Relaxed surfaces of CaNi3O7 (R-3)

Miller indices refer to the conventional cell with roughly a = 7.4 Å, c = 15.5 Å. A slab's termination, or an adsorbate's site, needn't be the most stable one. Unless it was free, the lattice is the bulk crystal's, which may come from another functional.

A (0001) slab (4 Ca, 12 Ni and 28 O atoms), relaxed in r2SCAN+rVV10+U:
44
Lattice="7.3358 0 0 -3.6679 6.353 0 0 0 24.9654" pbc="T T F"
Ca 0 0 7.763
O -0.594 1.716 8.835
O 2.479 4.981 8.835
O -1.885 6.009 8.835
O 4.227 0.622 8.9
O 2.093 2.381 8.9
O 4.683 3.349 8.9
O 0 4.235 8.9
Ni 0.525 2.72 9.85
Ni -1.575 4.539 9.85
Ni 1.05 5.447 9.85
Ni 2.622 0.913 9.878
Ni 5.234 1.815 9.878
Ni 3.147 3.626 9.878
O 3.668 2.118 10.826
O -1.019 3.029 10.848
O 1.555 3.956 10.848
O -0.535 5.721 10.848
O 5.604 0.331 10.861
O 1.152 1.334 10.861
O 4.247 4.688 10.861
Ca 0 0 12.232
Ca 0 4.235 12.734
O 5.781 0.28 14.118
O 1.019 1.207 14.118
O 3.668 2.118 14.14
O -1.152 2.902 14.105
O 1.731 3.904 14.105
O 4.203 4.867 14.118
O -0.579 5.9 14.105
Ni 4.189 0.61 15.087
Ni -0.525 1.515 15.116
Ni 2.102 2.421 15.087
Ni 4.713 3.323 15.087
Ni 2.618 5.141 15.116
Ni -2.093 6.05 15.116
O 0 0 16.066
O 2.652 0.886 16.065
O 5.242 1.854 16.065
O 0.594 2.519 16.131
O 3.109 3.613 16.065
O -1.783 4.579 16.131
O 1.189 5.607 16.131
Ca 0 4.235 17.203

A (11-20) slab (6 Ca, 18 Ni and 42 O atoms), relaxed in r2SCAN+rVV10+U:
66
Lattice="6.7231 0 0 -1.2812 9.8677 0 0 0 26.0237" pbc="T T F"
O 0.009 1.924 8.045
O 0.373 3.112 8.031
Ni 0.44 7.652 8.184
O 2.355 3.849 8.252
O 0.256 9.34 8.547
O 4.203 1.782 8.592
Ni 2.184 5.491 8.875
Ni 3.887 3.492 9.136
O 3.984 5.294 9.087
O 2.002 7.342 9.148
O 4.477 9.584 9.152
Ni 5.713 1.484 9.57
Ca 2.24 9.698 9.617
O -0.753 7.402 9.73
O 0.683 5.372 9.857
Ni -0.752 9.181 10.099
O 5.442 3.254 10.203
O 3.012 2.931 10.619
Ni 0.872 7.012 10.636
O 0.47 1.117 10.655
Ca 0.888 3.475 11.107
Ca 4.487 6.344 11.092
O 4.715 1.056 11.171
O 0.775 8.806 11.153
Ni 4.435 2.806 11.71
O 2.356 6.721 11.669
O 5.071 8.802 11.766
Ni 6.194 0.717 12.253
O 4.313 4.505 12.326
O -0.02 6.669 12.259
O 5.997 2.502 12.754
Ni -0.105 8.504 12.782
O 1.677 4.521 12.904
O 1.044 0.413 13.12
Ni 1.545 6.297 13.241
O 3.447 2.432 13.27
O 5.131 0.429 13.698
Ni 3.25 4.217 13.77
O 1.459 8.132 13.765
Ni 5.009 2.128 14.314
O 3.092 6 14.258
O -0.916 8.081 14.355
Ca 1.833 1.459 14.916
O 4.729 3.878 14.853
O 0.665 5.996 14.871
Ca 3.676 8.457 14.932
O 6.433 2.002 15.404
O 2.251 3.817 15.368
Ni 0.568 7.79 15.388
O 4.002 1.68 15.821
Ni 2.192 5.62 15.924
O 0.756 9.43 16.167
O 2.192 7.4 16.294
Ca 5.923 5.103 16.406
Ni 3.731 3.45 16.454
Ni 5.557 1.442 16.888
O 3.686 5.218 16.871
O -0.562 7.46 16.875
O 4.179 9.508 16.937
Ni -0.745 9.311 17.148
O 5.241 3.152 17.432
O 1.184 5.461 17.477
O 0.366 1.085 17.772
Ni 1 7.15 17.839
O 2.348 1.822 17.993
O 2.712 3.01 17.979

A (10-14) slab (8 Ca, 24 Ni and 56 O atoms), relaxed in r2SCAN+rVV10+U:
88
Lattice="7.3358 0 0 0 9.9506 0 0 0 28.3839" pbc="T T F"
O 0.891 5.619 7.904
O 1.488 2.065 7.99
Ni 1.134 3.882 8.189
O 1.851 6.526 8.27
O 6.264 1.367 8.493
O 2.877 3.959 8.515
O 5.482 4.875 8.571
Ni 5.838 3.219 8.762
O 3.612 0.444 8.901
Ni 3.082 2.229 8.916
Ca 0.009 7.798 8.893
O 1.089 9.71 9.293
Ni 0.484 1.487 9.467
Ca 3.706 5.821 9.526
O 0.1 3.326 9.552
O 5.578 8.859 9.798
Ni 5.201 0.705 9.873
O 4.578 2.514 9.91
Ni 2.572 9.841 10.348
O 3.112 8.046 10.358
O 2.082 1.664 10.464
O 6.68 1.136 10.858
O 0.579 7.112 10.882
O 4.178 0.188 11.341
O 5.216 6.561 11.274
Ni 4.719 8.345 11.349
O 2.664 5.729 11.752
Ni 2.083 7.56 11.821
O 1.722 9.331 11.885
Ca 3.685 2.408 12.202
O 7.319 4.962 12.243
Ni 6.807 6.76 12.257
O 6.177 8.471 12.422
O 4.813 4.294 12.62
Ni 4.177 6.003 12.784
O 3.658 7.796 12.787
Ca 7.316 0.385 12.853
O 1.918 3.408 13.146
Ni 1.569 5.185 13.198
O 1.001 7.011 13.262
O 6.783 2.623 13.715
Ni 6.268 4.435 13.689
O 5.768 6.211 13.771
O 4.274 1.725 14.229
O 3.061 5.628 14.155
O 1.567 1.143 14.613
Ni 1.068 2.919 14.695
O 0.552 4.731 14.669
O 6.335 0.342 15.122
Ni 5.767 2.169 15.186
O 5.418 3.945 15.238
Ca 0.019 6.969 15.531
Ni 3.159 1.35 15.6
O 3.677 9.508 15.597
O 2.522 3.06 15.764
O 1.159 8.833 15.962
Ni 0.529 0.593 16.127
O 0.017 2.392 16.141
Ca 3.651 4.945 16.182
O 5.613 7.973 16.499
O 4.672 1.625 16.632
Ni 5.252 9.744 16.563
O 3.158 7.166 17.043
Ni 2.616 8.959 17.035
O 2.12 0.793 17.11
O 6.757 0.242 17.502
O 0.655 6.218 17.526
O 5.254 5.689 17.92
Ni 4.764 7.463 18.036
O 4.224 9.259 18.026
O 2.758 4.84 18.474
Ni 2.134 6.649 18.51
O 1.758 8.445 18.586
O 7.236 4.028 18.832
Ca 3.63 1.533 18.858
Ni 6.852 5.867 18.917
O 6.246 7.594 19.091
Ni 4.254 5.124 19.468
O 3.724 6.91 19.483
Ca 7.327 9.507 19.491
Ni 1.498 4.134 19.622
O 1.854 2.479 19.813
O 4.459 3.395 19.869
O 1.072 5.987 19.891
O 5.485 0.828 20.114
Ni 6.201 3.472 20.195
O 5.848 5.289 20.394
O 6.444 1.735 20.48

A (2-1-16) slab (10 Ca, 30 Ni and 70 O atoms), relaxed in r2SCAN+rVV10+U:
110
Lattice="9.9506 0 0 -4.5425 11.4976 0 0 0 25.4324" pbc="T T F"
O 6.505 2.018 7.635
O 0.347 11.227 7.562
Ca 8.361 0.803 7.761
O -3.149 10.467 7.976
Ni -1.501 10.917 8.001
Ni 4.787 1.491 8.133
O 8.222 4.156 8.105
O 3.046 1.17 8.171
O 6.267 5.61 8.21
Ni 6.406 3.682 8.322
O -0.131 6.455 8.413
Ni -1.906 5.991 8.512
O 4.681 3.274 8.562
O 5.331 6.497 8.675
O -2.158 7.727 8.66
O 1.311 8.767 8.725
Ni -0.447 8.249 8.808
O 2.822 10.875 9.016
Ni 1.027 10.543 9.191
Ca 5.941 8.846 9.321
O 9.085 1.937 9.389
O -0.785 9.968 9.367
O 5.163 0.756 9.716
O 0.563 4.136 9.655
Ca 3.787 5.123 9.732
Ni -1.252 3.66 9.826
O 2.027 6.462 9.843
O 6.892 3.436 10.023
Ni 0.325 5.909 10.149
O -1.49 5.461 10.235
O 3.674 8.662 10.256
Ni 1.856 8.162 10.42
O 5.127 10.929 10.519
Ni 3.352 10.482 10.749
O 1.298 1.734 10.844
O 0.133 7.665 10.77
O 1.541 9.982 10.892
Ni -0.488 1.245 11.015
O 2.831 3.833 11.216
Ni 1.062 3.522 11.342
O 7.744 0.692 11.352
Ca 5.896 1.959 11.447
O -0.761 3.004 11.542
O 4.542 6.353 11.512
O 0.621 5.22 11.818
O 5.972 8.609 11.752
Ca -0.67 9.663 11.882
O -2.542 10.918 11.907
Ni 4.129 8.082 11.965
O 2.365 7.792 12.134
Ni 5.701 10.366 12.271
O 3.66 1.642 12.386
O 3.902 9.881 12.424
Ni 1.855 1.128 12.513
O 0.073 0.674 12.742
O 5.121 3.904 12.691
Ni 3.339 3.45 12.92
O 1.534 2.936 13.046
O 6.7 6.194 13.008
Ni 4.901 5.71 13.162
O -1.714 8.283 13.299
O 3.193 5.157 13.526
Ni 6.473 7.993 13.467
Ca 1.321 6.412 13.55
O 0.031 10.855 13.615
O 4.63 7.466 13.68
O 5.955 1.574 13.89
O 6.06 9.722 13.921
Ca -0.702 2.619 13.985
Ni 4.132 1.056 14.09
O 7.401 3.886 14.081
O 2.363 0.745 14.217
Ni 5.682 3.332 14.417
O -0.89 6.093 14.541
O 3.896 2.844 14.589
Ni 7.25 5.593 14.683
O 0.518 8.41 14.662
O 5.475 5.146 14.913
Ni -1.204 7.913 15.013
O 6.928 7.413 15.176
O 2.142 10.614 15.197
Ni 0.326 10.166 15.283
O 8.252 1.142 15.409
Ni 6.446 0.917 15.606
O -1.376 9.614 15.59
O 0.031 3.822 15.716
Ca -3.135 10.952 15.701
O 4.631 0.441 15.777
O 6.059 2.641 16.043
O 1.436 6.108 16.066
Ca 4.661 7.23 16.111
Ni -0.376 5.533 16.242
O 7.78 5.2 16.416
Ni 1.099 7.826 16.624
O -0.66 7.309 16.707
O 2.809 8.348 16.772
O 5.271 9.578 16.757
O 0.513 1.304 16.871
Ni 2.558 10.084 16.92
O 0.782 9.62 17.02
Ni 8.739 0.896 17.11
O 4.335 10.465 17.222
O 6.923 0.422 17.328
Ni 0.407 3.086 17.3
O 2.148 3.408 17.261
Ni 2.153 5.158 17.431
O 3.801 5.608 17.457
Ca 6.784 3.775 17.671
O 8.639 2.559 17.798
O 0.304 4.849 17.871

A (3-2-12) slab (10 Ca, 30 Ni and 70 O atoms), relaxed in r2SCAN+rVV10+U:
110
Lattice="9.9506 0 0 3.6768 10.6521 0 0 0 28.1932" pbc="T T F"
O 9.216 3.861 8.406
O 10.591 3.872 8.72
O 8.615 5.087 8.752
O 11.27 9.755 8.836
O 3.036 2.31 8.868
O 5.468 0.757 9.012
O 6.289 6.727 9.066
Ni 3.689 0.745 9.507
Ni 1.367 2.206 9.497
Ni 6.828 5.033 9.527
Ni 4.563 6.616 9.505
Ni 12.113 8.33 9.451
Ni 9.533 9.698 9.495
Ca 7.639 1.231 9.626
O 7.76 9.628 9.675
O 2.738 6.634 9.867
O 1.927 0.489 9.967
O 5.01 4.893 9.99
O 9.66 1.802 10.091
O 7.098 3.36 10.119
O 9.845 7.925 10.099
Ca 10.42 5.657 10.265
Ca 6.998 8.046 11.036
O 10.122 10.188 11.131
O 3.873 1.24 11.216
O 12.28 8.686 11.207
O 7.041 5.569 11.312
O 1.628 2.627 11.378
O 4.768 7.14 11.387
O 9.312 4.072 11.459
Ni 10.482 8.485 11.74
Ni 2.185 0.836 11.783
Ni 9.824 2.342 11.802
Ni 7.547 3.857 11.823
Ni 5.195 5.371 11.801
Ni 2.934 6.993 11.77
O 3.406 5.244 12.086
O 11.087 6.748 12.217
O 0.414 0.636 12.307
O 8 2.123 12.261
O 6.271 9.801 12.325
O 5.713 3.648 12.363
O 8.808 8.137 12.363
Ca 5.696 1.244 12.519
Ca 2.439 3.71 13.444
O 5.623 5.757 13.536
O 3.056 7.5 13.511
O 2.482 1.26 13.577
O 7.788 4.257 13.634
O 10.768 8.901 13.589
O 10.129 2.742 13.653
O 8.461 10.372 13.772
Ni 0.662 1.016 14.118
Ni 8.319 2.547 14.13
Ni 5.998 4.082 14.136
Ni 11.306 7.118 14.057
Ni 8.985 8.654 14.063
Ni 6.692 10.184 14.075
O 8.843 0.828 14.422
O 7.175 8.458 14.541
O 6.536 2.299 14.604
O 9.517 6.943 14.559
O 4.871 9.94 14.616
O 4.298 3.7 14.682
O 11.681 5.444 14.657
Ca 4.915 7.49 14.749
Ca 11.608 9.956 15.675
O 8.496 3.064 15.83
O 11.591 7.553 15.83
O 1.083 1.399 15.868
O 9.304 9.077 15.932
O 6.94 10.565 15.886
O 6.217 4.452 15.976
O 3.948 5.957 16.107
Ni 4.42 4.208 16.423
Ni 2.159 5.829 16.392
Ni 9.757 7.343 16.37
Ni 7.48 8.859 16.391
Ni 5.169 10.364 16.41
Ni 6.822 2.715 16.453
O 7.992 7.129 16.734
O 2.585 4.06 16.807
O 5.725 8.574 16.816
O 10.264 5.631 16.882
O 5.024 2.514 16.986
O 3.48 9.961 16.977
O 7.182 1.013 17.062
Ca 10.306 3.155 17.157
Ca 6.885 5.543 17.928
O 7.459 3.275 18.095
O 10.206 7.841 18.074
O 7.644 9.398 18.102
O 1.75 0.06 18.226
O 2.344 6.307 18.203
O 4.615 4.566 18.326
O 9.544 1.573 18.519
Ca 9.666 9.969 18.568
Ni 7.771 1.502 18.698
Ni 5.191 2.87 18.743
Ni 2.79 4.584 18.689
Ni 10.477 6.168 18.666
Ni 5.987 8.994 18.696
Ni 3.664 10.456 18.686
O 11.015 4.473 19.127
O 11.836 10.444 19.181
O 4.318 8.89 19.325
O 6.034 1.445 19.357
O 8.69 6.114 19.441
O 6.713 7.328 19.473
O 8.089 7.34 19.787

A (21-31) slab (10 Ca, 30 Ni and 70 O atoms), relaxed in r2SCAN+rVV10+U:
110
Lattice="6.7231 0 0 1.4397 15.2493 0 0 0 26.9134" pbc="T T F"
O 4.141 11.88 7.686
Ni 4.777 3.481 7.945
O 4.835 13.086 7.929
O 1.445 0.82 8.061
Ni 3.726 14.563 8.12
Ni 6.448 0.384 8.348
O 5.915 2.143 8.321
O 4.106 5.044 8.404
O 1.357 9.002 8.476
O 2.022 13.855 8.531
O 2.301 8.182 8.737
O 3.376 2.703 8.815
O 3.427 11.512 8.859
O 4.687 0.134 8.962
O 1.619 5.012 9.023
O 5.165 9.283 9.048
O 6.766 7.127 9.073
Ca 6.64 13.26 9.647
Ni 4.821 1.829 9.815
Ni 3.137 4.328 9.767
Ni 1.575 6.627 9.846
Ni 6.686 8.765 9.877
Ni 4.847 10.767 9.935
Ni 3.152 13.155 9.869
Ca 1.707 1.54 10.238
Ca 5.45 5.763 10.2
O 6.558 10.575 10.466
O 4.718 3.583 10.656
O 6.275 1.446 10.816
O 3.129 5.97 10.754
O 4.673 12.481 10.792
O 2.997 14.619 10.891
O 1.406 8.193 10.971
O 3.693 10.293 11.232
O 3.867 1.328 11.349
O 2.288 3.565 11.335
O 5.696 7.897 11.296
O 0.666 5.82 11.357
O 2.147 12.338 11.403
O 7.092 14.296 11.556
Ca 3.573 8.211 11.97
Ni 5.44 0.715 12.244
Ni 3.835 2.995 12.228
Ni 2.169 5.198 12.243
Ni 7.136 7.423 12.307
Ni 3.75 11.795 12.274
Ni 2.022 13.949 12.265
Ca 7.287 11.027 12.618
O 3.783 4.685 12.933
O 0.285 0.329 13.137
O 5.341 2.388 13.17
O 2.015 6.805 13.187
O 3.583 13.421 13.159
O 7.05 8.92 13.333
O 5.183 11.273 13.262
O 1.113 4.565 13.58
O 2.98 2.212 13.652
O 6.148 6.679 13.726
O 2.822 11.096 13.744
O 4.58 0.064 13.754
O 7.878 13.156 13.776
O 4.38 8.8 13.98
Ca 0.876 2.458 14.296
Ni 4.413 1.689 14.64
Ni 1.027 6.062 14.606
Ni 7.58 14.786 14.648
Ni 5.994 8.287 14.67
Ni 4.328 10.49 14.686
Ni 2.723 12.77 14.669
Ca 4.59 5.274 14.944
O 2.511 14.439 15.358
O 6.016 1.147 15.511
O 2.467 5.588 15.617
O 0.773 7.665 15.556
O 5.875 9.919 15.578
O 4.296 12.157 15.564
O 4.47 3.191 15.681
O 6.757 5.292 15.942
O 6.605 14.115 16.023
O 3.49 1.004 16.121
O 1.887 12.039 16.098
O 5.034 7.515 16.16
O 3.445 9.901 16.257
O 1.605 2.91 16.447
Ca 2.713 7.722 16.713
Ca 6.456 11.945 16.675
Ni 5.011 0.33 17.044
Ni 3.316 2.718 16.978
Ni 1.477 4.72 17.037
Ni 6.587 6.858 17.067
Ni 5.026 9.157 17.146
Ni 3.342 11.655 17.098
Ca 1.523 0.225 17.266
O 1.397 6.357 17.841
O 2.998 4.202 17.866
O 6.544 8.473 17.891
O 3.476 13.351 17.952
O 4.736 1.973 18.054
O 4.787 10.782 18.098
O 5.862 5.303 18.176
O 6.806 4.483 18.437
O 7.58 14.88 18.382
O 4.057 8.441 18.509
O 2.248 11.341 18.592
Ni 1.715 13.101 18.565
Ni 5.877 14.171 18.793
O 6.718 12.665 18.852
O 3.328 0.398 18.984
Ni 3.386 10.004 18.969
O 4.022 1.605 19.227

A (01-12) slab (6 Ca, 18 Ni and 42 O atoms), relaxed in r2SCAN+rVV10+U:
66
Lattice="6.7231 0 0 0 7.3358 0 0 0 29.0388" pbc="T T F"
O 1.48 6.176 7.564
O 5.679 5.494 7.69
Ni 0.469 4.732 7.951
O 2.017 3.626 8.158
O 6.372 3.07 8.322
Ca 4.808 7.285 8.538
Ni 1.094 2.104 8.641
O 2.623 0.982 8.868
O 0.198 0.574 8.987
Ni 1.625 6.815 9.255
O 3.212 5.777 9.594
O 0.742 5.211 9.666
Ni 2.312 4.175 9.931
O 3.715 3.053 10.099
O 1.331 2.659 10.351
Ca 5.781 3.682 10.537
Ni 2.836 1.557 10.683
O 4.339 0.535 10.932
O 1.893 0.003 11.054
Ni 3.388 6.275 11.369
O 2.362 4.809 11.649
O 4.982 5.424 11.663
O 3.025 1.925 12.446
O 5.65 2.518 12.458
Ni 4.612 1.059 12.732
O 6.104 -0.001 13.079
O 3.658 6.791 13.164
Ni 5.166 5.762 13.429
Ca 2.169 3.66 13.555
O 6.659 4.671 13.789
O 4.27 4.266 13.984
Ni 5.685 3.154 14.178
O 4.752 1.552 14.504
O 0.532 2.116 14.535
Ni 6.322 0.514 14.861
O 1.013 6.738 15.055
O 5.347 6.332 15.249
Ca 3.114 0.008 15.484
Ni 0.118 5.242 15.61
O 1.625 4.213 15.875
O 5.902 3.669 15.959
Ni 0.671 2.609 16.307
O 6.356 1.15 16.58
O 2.258 1.743 16.592
O 0.301 5.58 17.376
O 2.922 6.195 17.39
Ni 1.895 4.729 17.67
O 3.39 3.665 17.985
O 0.944 3.133 18.107
Ni 2.448 2.11 18.356
Ca 6.225 7.321 18.502
O 3.952 1.009 18.687
O 1.568 0.615 18.94
Ni 2.971 6.829 19.108
O 2.071 5.227 19.445
O 4.542 5.792 19.373
Ni 3.659 4.189 19.784
O 5.085 3.094 20.052
O 2.66 2.686 20.171
Ni 4.189 1.564 20.398
Ca 0.476 3.719 20.5
O 5.634 0.597 20.717
O 3.267 0.042 20.881
Ni 4.814 6.272 21.088
O 6.327 5.509 21.349
O 3.804 4.828 21.474

A (11-20) slab (6 Ca, 18 Ni and 42 O atoms), relaxed in r2SCAN+rVV10+U:
66
Lattice="6.7231 0 0 -1.2812 9.8677 0 0 0 25.8507" pbc="T T F"
O -0.263 7.307 7.789
Ni 5.867 1.976 7.862
O 2.959 4.817 8.054
O 1.609 5.291 8.09
Ni -0.515 9.027 8.226
O 5.525 3.727 8.359
O 0.444 0.922 8.539
O 3.008 3.489 8.559
Ni 1.26 7.034 8.808
O 4.698 1.326 9.007
Ca 4.752 6.346 9.158
O 0.978 8.814 9.293
Ca 0.882 3.458 9.486
Ni 4.47 3.07 9.736
O 5.067 8.719 9.824
O 2.68 6.952 9.931
Ni 6.124 0.691 10.209
O 0.166 6.692 10.332
O 4.496 4.673 10.552
O 5.98 2.474 10.774
Ni -0.078 8.516 10.826
O 1.842 4.673 10.973
O 0.962 0.426 11.121
O 3.461 2.559 11.282
Ni 1.667 6.407 11.383
O 5.032 0.428 11.635
Ni 3.365 4.3 11.892
O 1.411 8.211 11.981
Ni 5.01 2.105 12.356
O -0.962 8.017 12.357
O 3.127 6.08 12.473
O 0.639 6.009 12.886
Ca 3.643 8.433 12.889
Ca 1.799 1.435 12.962
O 4.803 3.858 12.965
O 2.315 3.787 13.378
O 6.404 1.85 13.494
Ni 0.432 7.762 13.495
O 4.03 1.656 13.869
Ni 2.077 5.568 13.958
O 0.41 9.44 14.216
Ni 3.775 3.46 14.468
O 1.98 7.309 14.569
O 4.48 9.442 14.73
O 3.6 5.195 14.878
Ni 5.52 1.352 15.025
O -0.538 7.394 15.076
O 0.946 5.195 15.299
O 5.276 3.176 15.519
Ni -0.682 9.177 15.641
O 2.762 2.916 15.919
O 0.375 1.149 16.027
Ni 0.972 6.798 16.115
Ca 4.56 6.41 16.364
O 4.464 1.054 16.558
Ca 0.69 3.522 16.693
O 0.743 8.542 16.844
Ni 4.182 2.834 17.043
O 2.434 6.379 17.291
O 4.998 8.946 17.312
O -0.083 6.14 17.492
Ni 5.957 0.841 17.625
O 3.833 4.577 17.76
O 2.483 5.05 17.797
Ni -0.425 7.892 17.989
O 5.705 2.561 18.062

A (11-23) slab (8 Ca, 24 Ni and 56 O atoms), relaxed in r2SCAN+rVV10+U:
88
Lattice="6.7231 0 0 -2.7209 12.0592 0 0 0 27.0699" pbc="T T F"
O 1.398 4.524 7.606
O 1.51 3.131 7.727
O 2.546 5.124 8.035
Ca 3.784 2.418 8.189
O 5.673 3.491 8.213
Ni 1.512 8.366 8.177
O 5.579 0.957 8.265
O 3.143 7.744 8.437
Ni 0.131 2.194 8.585
Ni 2.822 11.348 8.698
O 0.714 6.882 8.838
O 4.362 10.388 8.86
O 1.965 9.85 9.111
O 1.488 0.899 9.256
Ni 2.372 6.337 9.478
Ca -0.526 4.973 9.834
Ni 3.515 8.98 9.845
O 2.872 3.164 9.972
O 0.256 2.772 10.268
O 3.928 5.639 10.251
Ni -2.021 11.492 10.276
O -1.77 8.037 10.424
O 1.536 5.278 10.66
Ni 1.808 1.967 10.77
Ca 0.33 8.722 10.75
O 2.561 7.74 10.854
O -0.424 10.882 10.904
O 3.685 10.282 11.144
Ni 2.983 4.409 11.268
O 3.349 1.108 11.446
Ni 4.093 6.919 11.628
O 0.889 0.618 11.748
O 4.563 3.616 11.933
O 2.059 3.099 12.234
O -1.1 6.12 12.282
Ni -0.292 11.882 12.422
O 3.213 5.63 12.641
Ni 3.628 2.29 12.881
O 0.137 8.547 12.891
O 4.266 7.977 13.082
O 1.207 11.048 13.206
Ni 4.728 4.8 13.34
Ca 3.446 10.009 13.382
O 5.041 1.349 13.518
O -1.197 10.763 13.552
Ca 0.397 2.103 13.688
Ni -0.885 7.311 13.73
O 2.636 1.063 13.864
O -0.423 4.135 13.988
O 3.707 3.565 14.179
Ni 0.215 9.821 14.189
O 0.631 6.482 14.429
Ni 4.136 0.23 14.648
O 4.943 5.992 14.787
O 1.784 9.012 14.836
O -0.719 8.496 15.137
O 2.954 11.494 15.322
Ni -0.249 5.192 15.441
O 0.494 11.004 15.624
Ni 0.86 7.703 15.802
O 0.159 1.83 15.926
O 4.268 1.23 16.166
O 1.282 4.371 16.215
Ca 3.513 3.39 16.319
Ni 2.036 10.145 16.3
O 2.308 6.834 16.41
O 5.613 4.075 16.645
Ni 5.864 0.62 16.794
O -0.085 6.473 16.818
O 3.588 9.339 16.802
O 0.972 8.947 17.098
Ni 0.328 3.132 17.225
Ca 4.37 7.139 17.236
Ni 1.472 5.775 17.592
O 2.356 11.213 17.814
O 1.879 2.262 17.959
O 6.205 1.724 18.21
O 3.129 5.229 18.231
Ni 1.022 0.764 18.372
Ni 3.713 9.918 18.485
O 0.7 4.368 18.632
O -1.736 11.155 18.805
Ni 2.332 3.746 18.893
O -1.829 8.621 18.857
Ca 0.06 9.694 18.881
O 1.298 6.987 19.035
O 2.333 8.981 19.342
O 2.445 7.588 19.464

A (3-2-15) slab (12 Ca, 36 Ni and 84 O atoms), relaxed in r2SCAN+rVV10+U:
132
Lattice="6.7231 0 0 2.7209 18.9916 0 0 0 25.4867" pbc="T T F"
O 4.315 10.487 7.664
O 6.507 0.038 7.779
O 5.891 2.725 7.814
O 2.968 4.83 7.802
O 4.707 7.952 7.828
Ca 4.578 18.165 7.911
O 3.502 2.122 8.05
O 2.333 7.499 8.018
Ni 3.345 9.138 8.018
O 3.855 14.003 8.036
O 7.456 15.815 8.031
O 6.837 18.523 8.036
Ni 5.091 1.144 8.059
Ni 4.4 3.791 8.056
O 5.322 5.316 8.065
Ni 3.854 6.446 8.076
O 1.863 10.233 8.055
O 8.071 13.204 8.115
Ni 2.317 14.704 8.145
O 3.14 16.455 8.099
Ni 8.36 17.437 8.077
Ca 0.778 4.443 8.429
Ca 4.63 12.202 9.053
O 5.658 16.858 9.72
O 4.356 3.56 9.825
O 3.644 6.565 9.835
O 3.076 9.135 9.82
Ni 1.616 10.28 9.821
O 2.356 0.449 9.908
O 4.823 1.031 9.887
Ni 3.287 2.115 9.889
O 1.726 3.048 9.95
Ni 2.089 7.507 9.855
O 7.357 8.663 9.895
O 6.862 11.426 9.884
Ni 7.841 12.982 9.913
O 8.671 14.67 9.919
Ni 7.104 15.709 9.872
O 8.092 17.288 9.944
Ni 6.609 18.415 9.95
O 1.05 6.03 9.99
O 2.549 11.848 10.034
O 6.232 14.056 9.951
Ca 3.582 16.254 10.497
Ca 4.58 5.221 11.322
O 5.71 9.735 11.622
O 1.963 7.512 11.715
Ni 7.126 8.611 11.745
O 7.051 15.535 11.691
O 6.426 18.527 11.743
Ni 2.108 0.432 11.787
O 0.616 1.545 11.823
O 3.054 2.099 11.751
Ni 1.552 3.166 11.751
O 6.787 4.306 11.829
Ni 1.042 5.877 11.806
O 8.103 10.165 11.761
Ni 6.609 11.326 11.781
O 5.103 12.388 11.786
O 7.547 12.925 11.762
Ni 6.051 14.023 11.812
O 2.461 4.75 11.904
O 6.19 6.959 11.863
O 4.475 14.922 11.919
O 3.814 17.943 11.909
Ca 3.615 9.284 12.217
Ca 7.269 17.095 13.27
O 1.973 0.428 13.623
O 5.701 2.637 13.582
O 7.07 8.435 13.577
O 6.409 11.457 13.568
Ni 0.398 1.51 13.681
O 1.376 3.082 13.658
Ni 6.611 4.222 13.735
O 5.109 5.288 13.736
O 7.547 5.843 13.663
Ni 6.054 6.956 13.7
O 4.457 7.852 13.743
Ni 4.833 12.356 13.675
O 3.337 13.454 13.724
O 5.781 13.991 13.7
Ni 4.275 15.053 13.706
O 2.781 16.214 13.726
Ni 3.758 17.768 13.742
O 3.832 10.843 13.795
O 8.92 18.867 13.771
O 5.173 16.644 13.865
Ca 3.583 2.167 14.165
Ca 7.302 10.125 14.99
O 0.39 1.357 15.496
O 6.437 4.339 15.537
Ni 4.275 7.963 15.537
O 2.792 9.091 15.543
O 4.652 12.323 15.536
O 8.335 14.53 15.453
Ni 4.876 5.273 15.597
O 3.34 6.356 15.6
O 5.807 6.938 15.579
Ni 3.779 10.67 15.615
O 2.213 11.708 15.568
Ni 3.043 13.397 15.573
O 4.022 14.953 15.603
O 3.527 17.716 15.592
Ni 8.795 18.872 15.631
O 4.519 0.822 15.652
O 3.807 3.828 15.662
Ni 2.544 16.099 15.666
O 7.808 17.244 15.667
O 5.226 9.521 15.767
Ca 6.253 14.177 16.434
Ca 0.662 2.944 17.058
Ni 1.844 11.675 17.341
Ni 4.309 0.941 17.41
O 2.841 2.071 17.422
Ni 3.763 3.597 17.431
O 4.661 5.265 17.437
Ni 3.072 6.243 17.427
Ni 2.524 8.942 17.409
O 7.744 9.924 17.388
O 2.813 13.175 17.371
O 9.021 16.146 17.431
O 4.047 7.856 17.451
O 3.428 10.564 17.456
O 7.029 12.376 17.451
Ni 7.539 17.241 17.469
O 8.551 18.88 17.468
Ca 6.306 8.214 17.576
O 5.195 2.557 17.684
O 2.272 4.662 17.672
O 1.656 7.35 17.708
O 6.177 18.427 17.659
O 6.569 15.892 17.823
